Relaxed structures: P63/mmc Zr(0001) on Cmce Ga(100)

7 cells of Zr(0001) on 2 of Ga(100), with [1-540] along [01-1]; the film is strained by +4.7% and +2.0% in the plane and −2.3% along its normal. The learned potential PET-MAD placed the film on the substrate, for up to three pairs of terminations. DFT then relaxed up to 6 Å on each side of the interface, with the rest of the substrate held and the rest of the film rigid, and the same atoms of each slab alone.

The interface (Ga48Zr35), relaxed in r2SCAN+rVV10:
83
Lattice="4.4828 7.5639 0 -4.4828 7.5639 0 0 0 38.4" pbc="T T F"
Ga -0.219 2.523 7.585
Ga 0.223 5.031 7.592
Ga -2.021 6.302 7.591
Ga 2.462 6.302 7.591
Ga -2.462 8.813 7.591
Ga 2.021 8.813 7.591
Ga -0.219 10.086 7.585
Ga 0.223 12.595 7.592
Ga 0.451 1.16 9.842
Ga -2.688 4.936 9.848
Ga 1.794 4.936 9.848
Ga -0.444 6.408 9.838
Ga 0.451 8.724 9.842
Ga -1.79 10.186 9.838
Ga 2.692 10.186 9.838
Ga -0.444 13.972 9.838
Ga -0.377 2.603 12.06
Ga 0.377 4.961 12.06
Ga -1.864 6.385 12.06
Ga 2.619 6.385 12.06
Ga -2.619 8.743 12.06
Ga 1.864 8.743 12.06
Ga -0.377 10.167 12.06
Ga 0.377 12.525 12.06
Ga 0.373 1.173 14.237
Ga -2.608 4.954 14.241
Ga -0.356 6.38 14.237
Ga 2.597 10.175 14.248
Ga 1.889 4.963 14.303
Ga 0.339 8.742 14.262
Ga -1.871 10.172 14.268
Ga -0.349 13.948 14.252
Ga -0.398 2.624 16.43
Ga -1.813 6.376 16.424
Ga 1.844 8.749 16.421
Ga 0.455 4.96 16.521
Ga 2.688 6.411 16.47
Ga -2.675 8.68 16.46
Ga -0.423 10.163 16.535
Ga 0.397 12.487 16.491
Ga -1.731 2.989 18.648
Ga 0.259 1.217 18.695
Ga -2.779 5.362 18.676
Ga -0.274 6.387 18.699
Ga 1.691 4.403 18.795
Ga 3.662 6.276 18.822
Ga 0.835 8.761 18.763
Ga -1.667 9.566 18.758
Zr 0.078 11.29 20.651
Zr -1.153 4.792 20.93
Zr -3.644 6.993 20.926
Zr 1.35 2.666 21.047
Zr -0.515 8.074 21.036
Zr 2.743 8.986 20.951
Zr 1.893 5.949 21.062
Zr 1.883 10.967 23.296
Zr -0.546 13.066 23.341
Zr -1.883 6.661 23.433
Zr -1.188 9.981 23.405
Zr 0.036 1.209 23.463
Zr 0.621 4.504 23.49
Zr 1.363 7.749 23.501
Zr 1.39 2.66 25.921
Zr -1.171 4.821 25.921
Zr 2.031 5.902 25.921
Zr -3.733 6.982 25.921
Zr -0.531 8.063 25.921
Zr 2.671 9.143 25.921
Zr 0.11 11.304 25.921
Zr 0.06 1.241 28.489
Zr 0.7 4.483 28.489
Zr -1.861 6.644 28.489
Zr 1.341 7.725 28.489
Zr -1.221 9.886 28.489
Zr 1.981 10.966 28.489
Zr -0.58 13.128 28.489
Zr 1.361 2.663 30.865
Zr -1.2 4.824 30.865
Zr 2.002 5.905 30.865
Zr -3.762 6.986 30.865
Zr -0.56 8.066 30.865
Zr 2.642 9.147 30.865
Zr 0.081 11.308 30.865

The strained slab of P63/mmc Zr(0001) alone (Zr35), relaxed in r2SCAN+rVV10:
35
Lattice="4.4828 7.5639 0 -4.4828 7.5639 0 0 0 23.04" pbc="T T F"
Zr 1.383 2.681 6.605
Zr -1.177 4.84 6.605
Zr 2.025 5.92 6.607
Zr -3.739 7.002 6.605
Zr -0.535 8.083 6.606
Zr 2.665 9.165 6.605
Zr 0.104 11.326 6.604
Zr 0.088 1.247 8.966
Zr 0.727 4.489 8.968
Zr -1.834 6.65 8.966
Zr 1.369 7.731 8.967
Zr -1.194 9.893 8.966
Zr 2.008 10.972 8.967
Zr -0.552 13.133 8.968
Zr 1.413 2.657 11.524
Zr -1.149 4.818 11.524
Zr 2.053 5.899 11.524
Zr -3.71 6.98 11.524
Zr -0.508 8.06 11.524
Zr 2.694 9.141 11.524
Zr 0.132 11.302 11.524
Zr 0.082 1.239 14.092
Zr 0.723 4.481 14.092
Zr -1.839 6.642 14.092
Zr 1.363 7.722 14.092
Zr -1.198 9.883 14.092
Zr 2.004 10.964 14.092
Zr -0.558 13.125 14.092
Zr 1.384 2.661 16.468
Zr -1.178 4.822 16.468
Zr 2.024 5.903 16.468
Zr -3.739 6.983 16.468
Zr -0.537 8.064 16.468
Zr 2.665 9.144 16.468
Zr 0.103 11.305 16.468
